Relaxed structures from a DFT study of SbI3 adsorbed on α-cristobalite SiO2(101) with 4.9 single silanols per nm²

They can include metastable forms and reference structures, such as a clean host or a free molecule. Learned potentials proposed many of the starting structures, and made any amorphous part.

A slab (H16I3O64SbSi32), relaxed in r2SCAN+rVV10 with the first 40 atoms held:
116
Lattice="12.8567 0 0 -2.0524 12.6918 0 0 0 29" pbc="T T F"
H 7.08 2.814 5
H 3.353 5.987 5
H -0.375 9.16 5
H 8.755 12.333 5
H 1.73 0.184 5.474
H 10.859 3.357 5.474
H 7.132 6.53 5.474
H 3.405 9.703 5.474
O 5.86 1.102 6.332
O 2.133 4.275 6.332
O 11.262 7.448 6.332
O 7.535 10.621 6.332
Si 6.589 2.542 6.355
Si 2.862 5.715 6.355
Si -0.866 8.888 6.355
Si 8.264 12.061 6.355
Si 2.254 0.294 6.843
O 9.267 0.518 6.773
Si 11.383 3.467 6.843
O 5.539 3.691 6.773
Si 7.656 6.64 6.843
O 1.812 6.864 6.773
Si 3.929 9.813 6.843
O 10.941 10.037 6.773
O 0 2.816 6.898
O 9.129 5.989 6.898
O 5.402 9.162 6.898
O 1.675 12.335 6.898
Si 5.232 0.017 7.345
O 2.383 1.84 7.29
Si 1.505 3.19 7.345
O 11.512 5.013 7.29
Si 10.634 6.363 7.345
O 7.785 8.186 7.29
Si 6.907 9.536 7.345
O 4.058 11.358 7.29
O 7.806 2.577 7.414
O 4.078 5.75 7.414
O 0.351 8.923 7.414
O 9.48 12.096 7.414
Si 9.106 1.72 7.84
Si 10.778 11.24 7.849
O 10.408 2.674 7.865
Si 5.379 4.892 7.852
O 6.68 5.849 7.863
Si 1.649 8.064 7.858
O 2.953 9.019 7.864
O -0.773 12.191 7.865
O 5.262 0.63 8.838
O 1.548 3.805 8.836
O 10.652 7.002 8.828
O 6.912 10.178 8.825
O 8.902 1.121 9.322
O 5.208 4.311 9.349
O 10.558 10.682 9.347
O 1.451 7.503 9.361
Si 4.611 0.374 10.288
O 0.102 2.141 10.265
Si 0.907 3.547 10.29
O 9.246 5.312 10.251
Si 10.017 6.733 10.284
O 5.496 8.488 10.251
Si 6.258 9.912 10.271
O 1.757 11.661 10.277
O 3.596 1.585 10.623
O -0.111 4.753 10.623
O 5.229 11.101 10.64
O 8.989 7.922 10.66
Si 9.433 1.324 10.832
Si 5.714 4.519 10.875
Si 1.946 7.678 10.897
Si 11.08 10.852 10.869
O 10.889 0.653 11.028
O -0.316 10.198 11.028
O 7.181 3.89 11.105
O 3.422 7.056 11.085
O 9.578 2.883 11.209
O 5.821 6.081 11.26
O 2.054 9.234 11.321
O -1.641 12.405 11.306
O 5.77 0.379 11.419
Si 12.414 1.085 11.363
O 2.069 3.543 11.416
Si 8.731 4.25 11.37
O 11.192 6.748 11.395
Si 4.959 7.442 11.376
O 7.443 9.938 11.373
Si 1.207 10.605 11.386
O 8.389 0.56 11.797
Si 3.419 2.717 11.764
O 4.665 3.742 11.831
Si -0.353 5.876 11.766
Si 8.76 9.087 11.756
O 10.035 10.074 11.828
Si 5.067 12.256 11.766
O 0.917 6.872 11.851
O -0.293 1.835 12.797
O 5.095 8.106 12.85
O 8.939 4.88 12.852
O 1.406 11.211 12.875
H 1.175 12.13 13.052
O 3.274 1.914 13.172
H 9.838 4.845 13.205
O -0.703 5.148 13.179
H 5.975 8.157 13.244
O 8.391 8.492 13.226
H -0.357 4.257 13.311
O 5.045 11.636 13.269
H 4.441 10.915 13.477
H 12.605 1.28 13.591
H 8.947 7.812 13.615
H 3.586 2.333 13.976
Sb 7.827 11.767 14.359
I 9.234 1.605 15.196
I 10.482 11.814 15.227
I 6.744 10.277 16.375

A slab (H16I3O64SbSi32), relaxed in r2SCAN+rVV10 with the first 40 atoms held:
116
Lattice="12.8567 0 0 -2.0524 12.6918 0 0 0 29" pbc="T T F"
H 7.08 2.814 5
H 3.353 5.987 5
H -0.375 9.16 5
H 8.755 12.333 5
H 1.73 0.184 5.474
H 10.859 3.357 5.474
H 7.132 6.53 5.474
H 3.405 9.703 5.474
O 5.86 1.102 6.332
O 2.133 4.275 6.332
O 11.262 7.448 6.332
O 7.535 10.621 6.332
Si 6.589 2.542 6.355
Si 2.862 5.715 6.355
Si -0.866 8.888 6.355
Si 8.264 12.061 6.355
Si 2.254 0.294 6.843
O 9.267 0.518 6.773
Si 11.383 3.467 6.843
O 5.539 3.691 6.773
Si 7.656 6.64 6.843
O 1.812 6.864 6.773
Si 3.929 9.813 6.843
O 10.941 10.037 6.773
O 0 2.816 6.898
O 9.129 5.989 6.898
O 5.402 9.162 6.898
O 1.675 12.335 6.898
Si 5.232 0.017 7.345
O 2.383 1.84 7.29
Si 1.505 3.19 7.345
O 11.512 5.013 7.29
Si 10.634 6.363 7.345
O 7.785 8.186 7.29
Si 6.907 9.536 7.345
O 4.058 11.358 7.29
O 7.806 2.577 7.414
O 4.078 5.75 7.414
O 0.351 8.923 7.414
O 9.48 12.096 7.414
Si 9.106 1.719 7.838
O 10.406 2.675 7.865
Si 5.38 4.89 7.854
O 6.679 5.85 7.862
Si 1.651 8.064 7.852
O 2.952 9.02 7.864
Si 10.781 11.237 7.851
O -0.776 12.196 7.863
O 5.252 0.661 8.824
O 1.511 3.834 8.827
O 10.647 7.024 8.816
O 6.906 10.178 8.827
O 8.913 1.099 9.315
O 5.223 4.296 9.348
O 1.459 7.482 9.347
O 10.601 10.656 9.348
Si 4.586 0.441 10.273
O 0.07 2.213 10.293
Si 0.864 3.624 10.286
O 9.174 5.42 10.265
Si 9.979 6.823 10.264
O 5.462 8.58 10.322
Si 6.258 9.987 10.292
O 1.739 11.723 10.263
O 3.585 1.665 10.602
O -0.144 4.838 10.632
O 8.984 8.042 10.608
O 5.275 11.226 10.626
Si 9.417 1.377 10.819
Si 5.697 4.541 10.881
Si 1.962 7.708 10.873
Si -1.758 10.882 10.874
O 10.871 0.739 11.099
O 9.564 2.957 11.099
O 3.421 7.071 11.106
O -0.293 10.261 11.12
O 7.165 3.927 11.168
O 5.819 6.116 11.194
O 2.096 9.279 11.216
O -1.633 12.456 11.213
O 5.742 0.46 11.404
Si 12.417 1.115 11.369
O 2.034 3.644 11.401
Si 8.717 4.311 11.356
O 11.151 6.83 11.379
Si 4.959 7.469 11.398
O 7.442 10.024 11.394
Si 1.252 10.644 11.377
O 8.355 0.683 11.828
Si 3.362 2.787 11.754
O 4.635 3.78 11.835
Si -0.381 5.984 11.755
O 0.902 6.959 11.845
Si 8.756 9.164 11.76
O 10.047 10.133 11.846
Si 5.042 12.349 11.775
O 12.559 1.716 12.88
O 9.018 4.855 12.862
O 5.114 8.033 12.906
O 1.466 11.277 12.859
H 9.951 5.002 13.086
O 3.009 2.088 13.179
O -0.799 5.332 13.188
H 6.008 8.143 13.249
O 8.396 8.475 13.189
O 4.761 11.695 13.227
H 0.582 1.706 13.278
H 2.334 11.154 13.261
H 3.535 1.332 13.459
H 8.943 7.757 13.516
H -0.218 4.727 13.658
H 5.513 11.492 13.799
Sb 9.854 1.877 14.382
I 8.126 11.872 14.889
I 7.388 2.221 15.516
I 11.459 2.953 16.331

A slab (H16I3O64SbSi32), relaxed in r2SCAN+rVV10 with the first 40 atoms held:
116
Lattice="12.8567 0 0 -2.0524 12.6918 0 0 0 29" pbc="T T F"
H 7.08 2.814 5
H 3.353 5.987 5
H -0.375 9.16 5
H 8.755 12.333 5
H 1.73 0.184 5.474
H 10.859 3.357 5.474
H 7.132 6.53 5.474
H 3.405 9.703 5.474
O 5.86 1.102 6.332
O 2.133 4.275 6.332
O 11.262 7.448 6.332
O 7.535 10.621 6.332
Si 6.589 2.542 6.355
Si 2.862 5.715 6.355
Si -0.866 8.888 6.355
Si 8.264 12.061 6.355
Si 2.254 0.294 6.843
O 9.267 0.518 6.773
Si 11.383 3.467 6.843
O 5.539 3.691 6.773
Si 7.656 6.64 6.843
O 1.812 6.864 6.773
Si 3.929 9.813 6.843
O 10.941 10.037 6.773
O 0 2.816 6.898
O 9.129 5.989 6.898
O 5.402 9.162 6.898
O 1.675 12.335 6.898
Si 5.232 0.017 7.345
O 2.383 1.84 7.29
Si 1.505 3.19 7.345
O 11.512 5.013 7.29
Si 10.634 6.363 7.345
O 7.785 8.186 7.29
Si 6.907 9.536 7.345
O 4.058 11.358 7.29
O 7.806 2.577 7.414
O 4.078 5.75 7.414
O 0.351 8.923 7.414
O 9.48 12.096 7.414
Si 9.107 1.719 7.85
Si 5.378 4.889 7.85
Si 1.653 8.068 7.844
Si 10.774 11.236 7.847
O 10.407 2.677 7.863
O 6.677 5.849 7.864
O 2.954 9.023 7.864
O -0.774 12.186 7.865
O 5.266 0.644 8.832
O 1.509 3.829 8.83
O 10.667 7.008 8.823
O 6.921 10.182 8.825
O 8.933 1.137 9.345
O 5.195 4.284 9.336
O 1.486 7.488 9.343
O 10.53 10.639 9.325
O 9.222 5.346 10.237
Si 4.622 0.427 10.292
O 0.131 2.178 10.322
Si 0.893 3.605 10.306
Si 10.011 6.758 10.271
O 5.507 8.547 10.294
Si 6.286 9.969 10.288
O 1.751 11.723 10.285
O 3.623 1.65 10.622
O 8.992 7.963 10.617
O 5.282 11.176 10.644
O -0.111 4.818 10.671
Si 11.073 10.831 10.835
Si 9.455 1.354 10.864
Si 5.714 4.502 10.856
Si 1.975 7.731 10.862
O -0.319 10.163 10.962
O 10.914 0.71 11.086
O 7.185 3.885 11.08
O 3.443 7.115 11.141
O 9.591 2.923 11.22
O 5.837 6.08 11.173
O 2.081 9.297 11.244
O -1.616 12.392 11.199
Si 1.178 10.64 11.336
O 5.779 0.426 11.42
Si 12.457 1.074 11.391
O 2.088 3.646 11.395
Si 8.725 4.276 11.353
O 11.168 6.767 11.4
Si 5.006 7.442 11.363
O 7.468 9.98 11.392
O 8.4 0.613 11.837
Si 3.395 2.774 11.768
O 4.68 3.755 11.846
Si -0.338 5.969 11.794
O 0.928 6.982 11.84
Si 8.77 9.095 11.755
O 10.059 10.068 11.841
Si 5.075 12.307 11.794
O 8.912 4.933 12.832
O 1.275 11.344 12.798
O -0.241 1.63 12.902
O 5.219 7.999 12.885
H 0.655 1.768 13.23
O 3.048 2.073 13.194
H 6.128 8.078 13.211
O 8.39 8.398 13.178
H 9.766 4.797 13.257
O -0.624 5.355 13.264
O 4.819 11.65 13.251
H 3.502 1.251 13.406
H 8.846 7.586 13.418
H 0.858 10.893 13.546
H 0.13 5.205 13.847
H 5.569 11.372 13.78
Sb 2.822 8.347 14.382
I 2.787 5.637 14.9
I 0.296 8.995 15.38
I 4.4 9.176 16.449

A slab (H16I3O64SbSi32), relaxed in r2SCAN+rVV10 with the first 40 atoms held:
116
Lattice="12.8567 0 0 -2.0524 12.6918 0 0 0 29" pbc="T T F"
H 7.08 2.814 5
H 3.353 5.987 5
H -0.375 9.16 5
H 8.755 12.333 5
H 1.73 0.184 5.474
H 10.859 3.357 5.474
H 7.132 6.53 5.474
H 3.405 9.703 5.474
O 5.86 1.102 6.332
O 2.133 4.275 6.332
O 11.262 7.448 6.332
O 7.535 10.621 6.332
Si 6.589 2.542 6.355
Si 2.862 5.715 6.355
Si -0.866 8.888 6.355
Si 8.264 12.061 6.355
Si 2.254 0.294 6.843
O 9.267 0.518 6.773
Si 11.383 3.467 6.843
O 5.539 3.691 6.773
Si 7.656 6.64 6.843
O 1.812 6.864 6.773
Si 3.929 9.813 6.843
O 10.941 10.037 6.773
O 0 2.816 6.898
O 9.129 5.989 6.898
O 5.402 9.162 6.898
O 1.675 12.335 6.898
Si 5.232 0.017 7.345
O 2.383 1.84 7.29
Si 1.505 3.19 7.345
O 11.512 5.013 7.29
Si 10.634 6.363 7.345
O 7.785 8.186 7.29
Si 6.907 9.536 7.345
O 4.058 11.358 7.29
O 7.806 2.577 7.414
O 4.078 5.75 7.414
O 0.351 8.923 7.414
O 9.48 12.096 7.414
Si 5.378 4.892 7.838
Si 9.106 1.718 7.851
O 10.406 2.677 7.863
O 6.679 5.848 7.865
Si 1.653 8.063 7.854
O 2.952 9.023 7.862
Si 10.78 11.237 7.852
O -0.775 12.193 7.863
O 5.232 0.659 8.827
O 1.523 3.834 8.825
O 10.641 7.008 8.827
O 6.921 10.197 8.816
O 8.926 1.136 9.347
O 5.186 4.27 9.315
O 1.496 7.468 9.347
O 10.589 10.654 9.347
Si 4.584 0.468 10.292
O 0.066 2.204 10.268
Si 0.86 3.614 10.275
O 9.203 5.384 10.294
Si 9.995 6.797 10.287
O 5.451 8.591 10.268
Si 6.254 9.995 10.265
O 1.736 11.752 10.319
O 3.601 1.706 10.627
O -0.141 4.838 10.607
O 8.985 8.009 10.633
O 5.258 11.214 10.609
Si 5.693 4.547 10.818
Si 9.426 1.361 10.873
Si 1.973 7.714 10.88
Si 11.094 10.879 10.872
O 10.889 0.737 11.117
O 7.147 3.908 11.097
O 5.839 6.127 11.098
O -0.303 10.242 11.103
O 9.552 2.935 11.211
O 3.44 7.098 11.165
O 2.096 9.289 11.191
O -1.629 12.449 11.215
O 5.768 0.503 11.394
Si 12.434 1.121 11.378
O 2.018 3.634 11.404
Si 8.692 4.286 11.369
O 11.166 6.818 11.401
Si 4.992 7.481 11.356
O 7.427 10.005 11.379
Si 1.234 10.641 11.396
O 8.374 0.614 11.845
Si 3.368 2.829 11.775
O 4.632 3.852 11.828
Si -0.363 5.963 11.756
O 0.911 6.955 11.835
Si 8.75 9.156 11.755
O 10.035 10.128 11.844
Si 5.031 12.337 11.76
O -0.215 1.748 12.863
O 8.833 4.885 12.88
O 5.292 8.021 12.864
O 1.388 11.205 12.903
H 6.224 8.17 13.089
O 3.085 2.177 13.228
O -0.714 5.271 13.184
O 8.332 8.506 13.189
H 2.282 11.31 13.249
O 4.672 11.647 13.189
H 0.656 1.638 13.263
H 9.713 4.88 13.277
H -0.179 4.527 13.476
H 5.226 10.935 13.518
H 8.912 7.9 13.658
H 3.835 1.972 13.801
Sb 6.114 5.047 14.383
I 6.436 2.352 14.903
I 3.634 5.398 15.489
I 7.703 6.13 16.341
